Relaxed point defects in Si18C20N4Al5P (Pm)

Each is one defect in a periodic cell, named by the atoms that it adds and removes. Nearby atoms may have rearranged, and its site needn't be the most stable one. Unless it was free, the lattice is the bulk crystal's, which may come from another functional.

N in place of one Al atom (Al19C80N17P4Si72, charge -2), loosely relaxed in r2SCAN:
192
Lattice="10.6704 -6.1731 -0.0008 10.6704 6.1731 -0.0008 -0.0091 0 15.1187" pbc="T T T"
C 10.645 -6.156 1.824
C 16.002 -3.061 1.835
C 2.675 -1.542 1.832
C 5.337 0.002 1.845
C 7.992 -4.617 1.869
C 13.335 -4.624 1.868
C 5.323 -3.07 1.875
C 10.657 -3.082 1.856
C 7.996 -1.534 1.871
C 13.339 -1.537 1.86
C 18.668 -1.531 1.864
C 10.672 0.007 1.882
C 16.004 0.014 1.874
C 7.998 1.554 1.878
C 13.336 1.555 1.873
C 10.669 3.102 1.878
Si 9.781 -4.623 2.47
Si 7.097 -3.074 2.478
Si 12.44 -3.091 2.528
Si 4.429 -1.51 2.487
Si 9.778 -1.544 2.488
Si 15.11 -1.542 2.473
Si 1.761 -0.006 2.473
Si 7.1 0.01 2.5
Si 12.462 0.001 2.493
Si 17.785 0.01 2.48
Si 4.452 1.556 2.498
Si 9.78 1.556 2.488
Si 15.112 1.557 2.483
Si 7.094 3.101 2.481
Si 12.454 3.116 2.5
Si 9.78 4.654 2.485
N 1.616 -0.212 4.11
N 9.755 -4.619 4.245
N 12.339 -2.943 4.211
N 15.118 -1.525 4.249
N 4.669 1.578 4.156
N 7.114 3.122 4.248
N 7.08 -3.077 4.25
N 4.431 -1.506 4.267
N 9.748 -1.533 4.258
N 7.133 -0.004 4.268
N 12.48 0.022 4.264
N 17.793 0.015 4.256
N 9.783 1.554 4.259
N 15.118 1.559 4.257
N 12.45 3.09 4.264
N 9.741 4.635 4.255
Al 10.683 -3.091 4.935
Al 15.966 -3.102 4.933
Al 13.324 -1.607 4.937
Al 0.042 0.022 4.931
Al 10.691 -0.005 4.942
Al 16.011 0.005 4.95
Al 7.986 1.567 4.945
Al 10.671 3.116 4.942
Al 7.996 -4.603 4.953
Al 5.295 -3.05 4.957
Al 7.985 -1.543 4.96
Al 2.646 -1.39 5.005
Al 5.273 0.083 4.981
Al 13.333 1.577 4.957
Al 7.997 4.628 4.957
N 2.985 0.832 6.132
C 7.992 -4.523 6.923
C 13.246 -4.457 6.948
C 8.004 -1.675 6.926
C 13.328 -1.679 6.924
C 0.11 -0.009 6.886
C 5.551 -0.035 6.91
C 10.785 -0.012 6.879
C 16.123 -0.013 6.883
C 13.334 1.615 6.926
C 8.009 1.662 6.917
C 8.004 4.515 6.925
C 10.548 -3.078 6.951
C 15.949 -3.09 6.954
C 10.588 3.085 6.95
C 15.919 3.069 6.961
C 13.336 4.428 6.959
Si 11.446 -4.614 7.546
P 8.848 -3.091 7.507
Si 6.264 -1.572 7.544
Si 11.555 -1.554 7.525
Si 16.914 -1.546 7.526
Al 3.725 -0.195 7.516
Al 8.92 -0.005 7.526
Al 14.259 -0.021 7.533
Al 19.59 -0.008 7.533
Si 6.25 1.531 7.535
Si 11.56 1.532 7.519
Si 16.895 1.531 7.526
P 14.196 3.03 7.519
P 8.869 3.087 7.501
Si 11.571 4.623 7.531
P 14.271 -3.021 7.559
C 11.545 -4.626 9.446
C 8.877 -3.09 9.375
C 14.227 -3.076 9.398
C 6.224 -1.553 9.449
C 11.553 -1.543 9.435
C 16.892 -1.543 9.438
C 6.227 1.543 9.442
C 11.554 1.539 9.433
C 16.891 1.535 9.436
C 8.888 3.086 9.37
C 14.22 3.068 9.381
C 11.554 4.63 9.439
C 3.551 0.01 9.482
C 8.886 -0.002 9.516
C 14.224 -0.005 9.521
C 19.558 0 9.521
Si 12.429 -3.081 10.046
Si 4.442 -1.538 10.048
Si 9.773 -1.53 10.05
Si 1.779 0.001 10.049
Si 4.45 1.53 10.047
Si 9.776 1.527 10.049
Si 7.104 3.088 10.044
Si 12.43 3.083 10.043
Si 9.766 -4.643 10.062
Si 7.095 -3.095 10.051
Si 15.119 -1.519 10.068
Si 7.12 -0.002 10.063
Si 12.453 0 10.061
Si 17.789 -0.002 10.062
Si 15.115 1.522 10.057
Si 9.776 4.644 10.051
C 12.452 -3.081 11.949
C 9.772 -4.612 11.965
C 7.115 -3.087 11.955
C 4.436 -1.55 11.953
C 9.774 -1.553 11.962
C 15.113 -1.55 11.969
C 1.763 0.006 11.959
C 7.096 0.003 11.971
C 12.43 0.003 11.972
C 17.764 0.005 11.967
C 4.441 1.558 11.953
C 9.775 1.559 11.962
C 15.112 1.557 11.961
C 7.118 3.092 11.953
C 12.449 3.088 11.951
C 9.774 4.621 11.96
Si 11.553 -4.622 12.571
Si 8.884 -3.083 12.583
Si 14.223 -3.084 12.579
Si 6.216 -1.544 12.57
Si 11.551 -1.542 12.575
Si 16.889 -1.539 12.573
Si 3.546 0.007 12.561
Si 8.882 0.004 12.565
Si 14.218 0.005 12.567
Si 19.548 0.004 12.557
Si 11.551 1.55 12.576
Si 16.885 1.548 12.575
Si 6.218 1.55 12.572
Si 8.888 3.091 12.582
Si 14.222 3.087 12.573
Si 11.552 4.632 12.568
C 11.55 -4.62 14.462
C 8.877 -3.079 14.474
C 14.214 -3.081 14.466
C 6.214 -1.541 14.465
C 11.549 -1.539 14.472
C 16.886 -1.533 14.464
C 3.547 0.009 14.456
C 8.884 0.008 14.473
C 14.217 0.007 14.468
C 19.545 0.009 14.452
C 6.215 1.554 14.467
C 11.549 1.553 14.478
C 16.881 1.555 14.474
C 8.881 3.094 14.479
C 14.216 3.09 14.462
C 11.55 4.636 14.463
Si 10.65 -6.161 15.072
Si 7.989 -4.623 15.086
Si 13.327 -4.623 15.105
Si 5.318 -3.076 15.09
Si 10.658 -3.083 15.092
Si 15.993 -3.073 15.081
Si 2.663 -1.537 15.079
Si 7.99 -1.536 15.09
Si 13.329 -1.54 15.093
Si 18.661 -1.532 15.086
Si 5.323 0.004 15.084
Si 10.663 0.004 15.095
Si 15.995 0.008 15.087
Si 7.989 1.551 15.094
Si 13.329 1.551 15.092
Si 10.662 3.1 15.096

N in place of one Al atom (Al19C80N17P4Si72, charge -4), loosely relaxed in r2SCAN:
192
Lattice="10.6704 -6.1731 -0.0008 10.6704 6.1731 -0.0008 -0.0091 0 15.1187" pbc="T T T"
C 13.349 -1.548 1.824
C 5.397 -0.031 1.799
C 16.068 0.03 1.798
C 2.679 1.547 1.825
C 8.041 -4.624 1.871
C 5.366 -3.087 1.857
C 10.713 -3.088 1.888
C 8.042 -1.55 1.871
C 2.698 -1.539 1.883
C 0.03 0.001 1.885
C 10.7 -0.004 1.884
C 8.028 1.536 1.851
C 13.368 1.537 1.883
C 5.347 3.086 1.864
C 10.687 3.085 1.885
C 8.027 4.635 1.85
Si 15.135 -1.495 2.447
Si 4.465 1.494 2.449
Si 9.824 -4.626 2.496
Si 7.138 -3.087 2.475
Si 12.521 -3.088 2.507
Si 9.823 -1.55 2.497
Si 4.484 -1.532 2.489
Si 1.832 0.023 2.541
Si 7.145 0.001 2.466
Si 12.502 -0.025 2.541
Si 17.815 -0.003 2.465
Si 9.795 1.533 2.502
Si 15.154 1.531 2.488
Si 7.12 3.085 2.51
Si 12.474 3.085 2.496
Si 9.795 4.637 2.502
N 15.002 -1.105 4.033
N 4.334 1.108 4.036
N 7.141 -3.088 4.247
N 7.178 -0.027 4.243
N 17.848 0.025 4.241
N 7.287 3.085 4.181
N 9.828 -4.61 4.269
N 12.544 -3.088 4.268
N 4.489 -1.612 4.255
N 9.829 -1.566 4.269
N 1.791 -0.023 4.278
N 12.461 0.02 4.279
N 9.803 1.52 4.269
N 15.159 1.611 4.254
N 12.453 3.086 4.259
N 9.803 4.651 4.268
Al 2.695 -1.524 4.945
Al 5.379 -0.025 4.92
Al 16.049 0.024 4.919
Al 13.365 1.522 4.944
Al 7.973 1.59 4.938
Al 10.66 3.086 4.949
Al 7.973 4.581 4.938
Al 8.048 -4.616 4.956
Al 5.357 -3.087 4.966
Al 10.783 -3.088 4.975
Al 8.048 -1.559 4.956
Al 0.069 0.009 4.968
Al 10.739 -0.012 4.967
Al 13.734 -4.39 5.126
Al 13.733 -1.783 5.124
N 15.047 -3.087 5.724
C 7.975 -4.514 6.924
C 7.974 -1.661 6.924
C 0.072 -0.009 6.908
C 5.419 -0.011 6.867
C 10.742 0.007 6.907
C 16.089 0.009 6.867
C 7.954 1.657 6.919
C 13.313 1.659 6.925
C 7.954 4.514 6.92
C 13.313 4.512 6.925
C 13.25 -4.547 7.044
C 10.559 -3.088 6.978
C 15.753 -3.088 6.994
C 13.251 -1.629 7.044
C 10.554 3.086 6.956
C 15.903 3.086 6.964
P 8.841 -3.087 7.509
Si 16.834 -1.555 7.495
Si 6.201 -1.538 7.521
Al 3.553 0.004 7.548
Al 8.884 0.013 7.53
Al 14.223 -0.005 7.547
Al 19.554 -0.014 7.529
Si 11.537 1.542 7.524
Si 16.871 1.537 7.52
Si 6.163 1.554 7.497
P 8.819 3.086 7.494
P 14.173 3.086 7.502
Si 11.538 4.629 7.524
Si 11.519 -4.649 7.564
P 14.1 -3.088 7.598
Si 11.519 -1.526 7.564
C 8.856 -3.087 9.377
C 16.849 -1.552 9.428
C 6.198 -1.539 9.437
C 11.536 1.543 9.443
C 16.869 1.538 9.436
C 6.18 1.55 9.429
C 8.857 3.086 9.371
C 14.2 3.086 9.376
C 11.536 4.629 9.443
C 11.505 -4.634 9.48
C 14.144 -3.087 9.472
C 11.506 -1.541 9.479
C 3.533 -0.004 9.54
C 8.857 0.004 9.523
C 14.203 0.003 9.54
C 19.527 -0.006 9.523
Si 7.078 -3.087 10.035
Si 9.755 1.53 10.048
Si 7.067 3.086 10.03
Si 12.416 3.086 10.046
Si 9.755 4.642 10.048
Si 9.741 -4.649 10.065
Si 12.379 -3.087 10.093
Si 4.422 -1.528 10.054
Si 9.741 -1.526 10.064
Si 15.073 -1.539 10.066
Si 1.759 0.003 10.071
Si 7.088 0.011 10.054
Si 12.429 -0.004 10.07
Si 17.758 -0.013 10.054
Si 4.403 1.539 10.066
Si 15.092 1.528 10.053
C 7.114 -3.087 11.94
C 7.11 3.086 11.944
C 9.755 -4.62 11.972
C 12.421 -3.087 11.99
C 4.436 -1.56 11.964
C 9.755 -1.555 11.972
C 15.102 -1.553 11.973
C 1.75 -0.001 11.983
C 7.085 0.003 11.967
C 12.42 0 11.982
C 17.756 -0.004 11.966
C 4.432 1.554 11.974
C 9.77 1.556 11.964
C 15.107 1.56 11.964
C 12.447 3.086 11.961
C 9.77 4.616 11.964
Si 11.533 -4.63 12.587
Si 8.88 -3.087 12.586
Si 14.212 -3.087 12.585
Si 6.218 -1.551 12.561
Si 16.88 -1.55 12.572
Si 11.533 -1.545 12.587
Si 3.544 -0.002 12.566
Si 8.873 0.001 12.565
Si 14.214 0.002 12.565
Si 19.543 -0.002 12.564
Si 6.209 1.549 12.573
Si 11.548 1.546 12.584
Si 16.888 1.55 12.562
Si 8.881 3.086 12.58
Si 14.222 3.086 12.587
Si 11.548 4.627 12.584
C 6.239 -1.557 14.447
C 16.909 1.556 14.448
C 11.552 -4.633 14.473
C 8.899 -3.087 14.481
C 14.223 -3.087 14.466
C 11.551 -1.541 14.473
C 16.898 -1.549 14.459
C 3.562 -0.004 14.462
C 8.896 0 14.467
C 14.232 0.003 14.462
C 19.567 -0.002 14.466
C 6.228 1.548 14.46
C 11.561 1.546 14.485
C 8.892 3.085 14.474
C 14.228 3.086 14.482
C 11.562 4.625 14.485
Si 8.012 -4.63 15.089
Si 5.346 -3.087 15.086
Si 10.682 -3.087 15.107
Si 2.676 -1.538 15.107
Si 8.012 -1.544 15.089
Si 13.334 -1.546 15.086
Si 0.005 0 15.107
Si 5.356 -0.013 15.062
Si 10.675 -0.002 15.106
Si 16.026 0.011 15.062
Si 2.663 1.544 15.087
Si 8.002 1.54 15.092
Si 13.346 1.537 15.106
Si 5.333 3.086 15.105
Si 10.669 3.086 15.107
Si 8.003 4.631 15.091

N in place of one Al atom (Al19C80N17P4Si72, charge +1, atomic moments summing to 0.5 μB), loosely relaxed in r2SCAN:
192
Lattice="10.6704 -6.1731 -0.0008 10.6704 6.1731 -0.0008 -0.0091 0 15.1187" pbc="T T T"
C 8.001 -4.629 1.878
C 5.329 -3.085 1.878
C 10.667 -3.088 1.879
C 2.668 -1.544 1.88
C 7.996 -1.54 1.889
C 13.338 -1.548 1.883
C 0.005 0 1.881
C 5.334 -0.001 1.886
C 10.673 -0.001 1.886
C 16.008 -0.001 1.883
C 2.668 1.543 1.879
C 7.995 1.538 1.889
C 13.338 1.546 1.882
C 5.329 3.084 1.878
C 10.666 3.087 1.879
C 8.002 4.628 1.878
Si 9.779 -4.632 2.483
Si 7.105 -3.088 2.481
Si 12.442 -3.093 2.487
Si 4.444 -1.544 2.488
Si 9.777 -1.544 2.488
Si 15.116 -1.545 2.484
Si 1.785 -0.001 2.487
Si 7.105 -0.001 2.51
Si 12.455 -0.002 2.489
Si 17.79 -0.001 2.485
Si 4.443 1.542 2.488
Si 9.777 1.541 2.487
Si 15.116 1.543 2.484
Si 7.105 3.087 2.481
Si 12.442 3.09 2.484
Si 9.779 4.63 2.482
N 9.778 -4.633 4.259
N 7.092 -3.089 4.254
N 12.435 -3.106 4.27
N 4.442 -1.545 4.27
N 9.773 -1.544 4.265
N 15.115 -1.546 4.262
N 1.798 -0.002 4.267
N 7.091 -0.001 4.306
N 12.469 -0.002 4.269
N 17.801 -0.001 4.262
N 4.442 1.543 4.27
N 9.773 1.54 4.264
N 15.114 1.544 4.261
N 7.093 3.087 4.254
N 12.434 3.101 4.266
N 9.778 4.63 4.258
Al 7.999 -4.618 4.964
Al 10.651 -3.09 4.965
Al 15.992 -3.083 4.969
Al 7.991 -1.559 4.969
Al 13.337 -1.568 4.965
Al 2.676 -1.537 4.984
Al 0.011 -0.001 4.961
Al 5.292 -0.001 5.006
Al 10.683 -0.001 4.966
Al 16.02 -0.001 4.959
Al 2.678 1.531 4.987
Al 7.991 1.557 4.969
Al 13.337 1.564 4.965
Al 10.651 3.087 4.964
Al 15.991 3.081 4.969
Al 7.999 4.616 4.964
C 7.987 -4.515 6.924
C 13.323 -1.701 6.926
C 7.957 -1.639 6.928
C 0.113 0 6.889
C 10.788 -0.002 6.893
C 16.111 0 6.887
C 7.958 1.64 6.928
C 13.322 1.694 6.925
C 7.987 4.513 6.924
C 13.383 -4.573 6.984
C 10.578 -3.089 6.956
C 15.917 -3.08 6.969
C 5.252 0.003 7.012
C 10.576 3.086 6.955
C 15.914 3.081 6.969
C 13.371 4.561 6.975
P 8.839 -3.086 7.518
Si 11.553 -1.552 7.54
Si 16.896 -1.534 7.54
Al 8.915 0.001 7.542
Al 14.25 -0.001 7.539
Al 19.585 0 7.54
Si 11.551 1.55 7.54
Si 16.894 1.536 7.54
P 8.841 3.085 7.519
P 14.218 3.091 7.548
Si 11.559 -4.65 7.552
P 14.223 -3.093 7.551
Si 6.183 -1.56 7.572
Si 6.186 1.561 7.573
Si 11.557 4.647 7.55
N 3.632 0.009 7.654
C 3.582 0.004 9.307
C 11.552 -4.626 9.438
C 8.879 -3.084 9.375
C 14.222 -3.08 9.384
C 11.552 -1.541 9.441
C 16.89 -1.538 9.443
C 11.552 1.539 9.442
C 16.89 1.539 9.443
C 8.878 3.085 9.376
C 14.22 3.082 9.382
C 11.553 4.628 9.437
C 6.227 -1.545 9.452
C 8.89 0 9.522
C 14.219 0 9.519
C 19.557 0.001 9.52
C 6.228 1.547 9.453
Si 4.453 -1.542 10.017
Si 1.778 0.002 10.005
Si 4.454 1.545 10.021
Si 12.428 3.08 10.05
Si 9.77 -4.644 10.056
Si 7.1 -3.095 10.057
Si 12.429 -3.078 10.052
Si 9.775 -1.528 10.062
Si 15.116 -1.519 10.063
Si 7.129 0.001 10.076
Si 12.452 -0.001 10.071
Si 17.79 0.001 10.071
Si 9.775 1.529 10.061
Si 15.116 1.522 10.061
Si 7.1 3.097 10.058
Si 9.77 4.645 10.054
C 4.431 -1.538 11.93
C 1.787 0.001 11.927
C 4.432 1.541 11.933
C 9.779 -4.615 11.963
C 7.117 -3.085 11.961
C 12.452 -3.084 11.954
C 9.777 -1.555 11.971
C 15.113 -1.555 11.968
C 7.098 0.001 11.978
C 12.431 0.001 11.979
C 17.769 0.001 11.978
C 9.777 1.558 11.97
C 15.111 1.558 11.967
C 7.118 3.088 11.962
C 12.452 3.086 11.952
C 9.78 4.617 11.962
Si 11.559 -4.629 12.559
Si 8.891 -3.085 12.585
Si 14.222 -3.088 12.571
Si 6.215 -1.542 12.567
Si 11.553 -1.544 12.578
Si 16.89 -1.544 12.578
Si 3.549 0.001 12.559
Si 8.886 0.001 12.568
Si 14.217 0.001 12.568
Si 19.557 0 12.562
Si 6.216 1.544 12.568
Si 11.552 1.546 12.578
Si 16.889 1.546 12.577
Si 8.891 3.087 12.585
Si 14.222 3.091 12.569
Si 11.559 4.63 12.559
C 11.555 -4.632 14.469
C 8.881 -3.086 14.485
C 14.218 -3.09 14.474
C 6.212 -1.545 14.475
C 11.552 -1.547 14.483
C 16.887 -1.546 14.481
C 3.55 -0.001 14.47
C 8.884 0 14.479
C 14.221 0.001 14.479
C 19.556 0.001 14.472
C 6.212 1.545 14.476
C 11.552 1.547 14.482
C 16.886 1.546 14.48
C 8.881 3.086 14.486
C 14.219 3.09 14.473
C 11.555 4.632 14.469
Si 7.994 -4.631 15.089
Si 5.324 -3.087 15.089
Si 10.661 -3.089 15.088
Si 15.994 -3.086 15.088
Si 2.659 -1.543 15.086
Si 7.991 -1.542 15.092
Si 13.33 -1.544 15.088
Si -0.007 -0.001 15.084
Si 5.326 0 15.087
Si 10.663 0 15.091
Si 15.999 0 15.089
Si 2.66 1.542 15.085
Si 7.992 1.541 15.092
Si 13.33 1.545 15.088
Si 10.661 3.089 15.088
Si 7.995 4.631 15.089

N in place of one Al atom (Al19C80N17P4Si72, charge -1, atomic moments summing to 0.7 μB), loosely relaxed in r2SCAN:
192
Lattice="10.6704 -6.1731 -0.0008 10.6704 6.1731 -0.0008 -0.0091 0 15.1187" pbc="T T T"
C 10.661 -6.165 1.846
C 16.003 -3.072 1.846
C 2.675 -1.548 1.845
C 7.999 -4.624 1.868
C 5.33 -3.081 1.869
C 10.664 -3.087 1.859
C 8.001 -1.541 1.867
C 13.342 -1.542 1.862
C 18.672 -1.537 1.866
C 5.34 -0.004 1.852
C 10.674 0.001 1.881
C 16.009 0.006 1.872
C 2.669 1.543 1.883
C 7.999 1.549 1.876
C 13.34 1.546 1.867
C 10.668 3.094 1.874
Si 9.787 -4.628 2.472
Si 7.105 -3.082 2.472
Si 12.445 -3.094 2.533
Si 9.781 -1.551 2.485
Si 4.438 -1.527 2.476
Si 15.113 -1.547 2.472
Si 1.777 -0.005 2.506
Si 7.109 0.002 2.49
Si 12.463 -0.005 2.487
Si 17.79 0.005 2.477
Si 4.451 1.547 2.512
Si 9.781 1.548 2.483
Si 15.116 1.548 2.476
Si 7.097 3.096 2.48
Si 12.451 3.098 2.48
Si 9.783 4.646 2.485
N 9.766 -4.627 4.249
N 7.09 -3.086 4.246
N 12.35 -2.95 4.221
N 15.121 -1.531 4.25
N 1.674 -0.189 4.173
N 4.66 1.558 4.184
N 7.114 3.116 4.25
N 12.442 3.062 4.248
N 4.443 -1.536 4.256
N 9.755 -1.54 4.257
N 7.146 -0.014 4.26
N 12.479 0.015 4.26
N 17.799 0.01 4.254
N 9.781 1.546 4.256
N 15.12 1.548 4.252
N 9.753 4.631 4.258
Al 8.004 -4.61 4.949
Al 5.312 -3.072 4.949
Al 10.688 -3.094 4.93
Al 15.969 -3.104 4.93
Al 13.328 -1.601 4.926
Al 2.647 -1.508 4.941
Al 0.05 0.015 4.931
Al 5.316 0.044 4.942
Al 10.69 -0.01 4.937
Al 16.018 0 4.944
Al 7.988 1.562 4.941
Al 13.337 1.556 4.949
Al 10.663 3.101 4.939
Al 7.996 -1.554 4.952
Al 8 4.624 4.953
N 3.012 0.984 6.17
C 7.992 -4.517 6.92
C 7.999 -1.667 6.921
C 13.322 -1.651 6.922
C 0.111 -0.002 6.889
C 5.513 -0.023 6.887
C 10.778 -0.003 6.876
C 16.121 -0.004 6.88
C 13.326 1.63 6.918
C 7.993 1.665 6.915
C 10.58 3.086 6.946
C 13.318 4.445 6.92
C 7.997 4.515 6.923
C 13.238 -4.368 7.004
C 10.558 -3.072 6.952
C 15.926 -3.081 6.959
C 15.912 3.076 6.954
P 8.842 -3.086 7.509
Si 6.251 -1.565 7.533
Si 11.545 -1.535 7.533
Si 16.911 -1.532 7.53
Al 3.706 -0.217 7.527
Al 8.914 0.002 7.526
Al 14.265 0.008 7.536
Al 19.58 -0.005 7.534
Si 6.236 1.536 7.534
Si 11.553 1.538 7.521
Si 16.895 1.54 7.525
P 14.188 3.044 7.509
P 8.861 3.086 7.503
Si 11.558 4.62 7.529
Si 11.403 -4.618 7.576
P 14.274 -2.945 7.583
C 8.876 -3.083 9.373
C 14.22 -3.067 9.396
C 6.218 -1.545 9.438
C 11.548 -1.535 9.437
C 16.892 -1.538 9.438
C 6.221 1.544 9.437
C 11.55 1.543 9.431
C 16.887 1.542 9.433
C 8.88 3.088 9.368
C 14.216 3.079 9.371
C 11.551 4.631 9.434
C 11.543 -4.621 9.451
C 3.541 0.017 9.477
C 8.882 0.003 9.513
C 14.221 0.002 9.519
C 19.554 0.002 9.519
Si 7.092 -3.088 10.049
Si 4.439 -1.533 10.049
Si 4.449 1.533 10.048
Si 7.098 3.09 10.047
Si 12.428 3.085 10.042
Si 9.755 -4.64 10.068
Si 12.42 -3.069 10.055
Si 9.767 -1.523 10.054
Si 15.123 -1.505 10.074
Si 1.772 -0.001 10.055
Si 7.117 0 10.064
Si 12.45 0.007 10.065
Si 17.787 0.006 10.065
Si 9.772 1.531 10.05
Si 15.112 1.53 10.056
Si 9.772 4.645 10.052
C 12.449 3.089 11.948
C 9.773 -4.612 11.965
C 7.114 -3.084 11.952
C 12.45 -3.081 11.951
C 9.774 -1.552 11.962
C 15.112 -1.551 11.968
C 4.433 -1.547 11.951
C 1.76 0.006 11.96
C 7.094 0.004 11.97
C 12.429 0.004 11.972
C 17.764 0.006 11.968
C 4.436 1.559 11.951
C 9.774 1.56 11.961
C 15.11 1.559 11.96
C 7.116 3.091 11.953
C 9.774 4.621 11.959
Si 11.552 -4.622 12.577
Si 8.884 -3.081 12.583
Si 14.221 -3.083 12.584
Si 6.215 -1.543 12.569
Si 11.55 -1.541 12.579
Si 16.89 -1.54 12.576
Si 3.543 0.007 12.566
Si 8.881 0.005 12.564
Si 14.217 0.006 12.567
Si 19.549 0.003 12.561
Si 6.215 1.55 12.573
Si 16.886 1.55 12.574
Si 11.55 1.551 12.575
Si 8.887 3.091 12.582
Si 14.22 3.089 12.574
Si 11.551 4.631 12.57
C 11.554 -4.623 14.468
C 8.88 -3.082 14.473
C 14.215 -3.085 14.471
C 6.214 -1.543 14.464
C 11.551 -1.542 14.474
C 16.888 -1.539 14.467
C 3.548 0.006 14.461
C 8.885 0.005 14.471
C 14.22 0.004 14.466
C 19.551 0.005 14.459
C 6.214 1.551 14.468
C 11.55 1.55 14.476
C 16.885 1.55 14.471
C 8.881 3.091 14.478
C 14.218 3.089 14.464
C 11.551 4.634 14.466
Si 10.658 -6.165 15.082
Si 7.993 -4.626 15.085
Si 13.329 -4.627 15.113
Si 5.323 -3.081 15.085
Si 10.661 -3.087 15.094
Si 15.993 -3.078 15.087
Si 2.662 -1.539 15.084
Si 7.991 -1.54 15.086
Si 13.331 -1.543 15.093
Si 18.664 -1.536 15.086
Si 5.324 0.002 15.085
Si 10.664 0.002 15.092
Si 15.998 0.004 15.085
Si 7.99 1.548 15.091
Si 13.331 1.548 15.086
Si 10.662 3.095 15.091
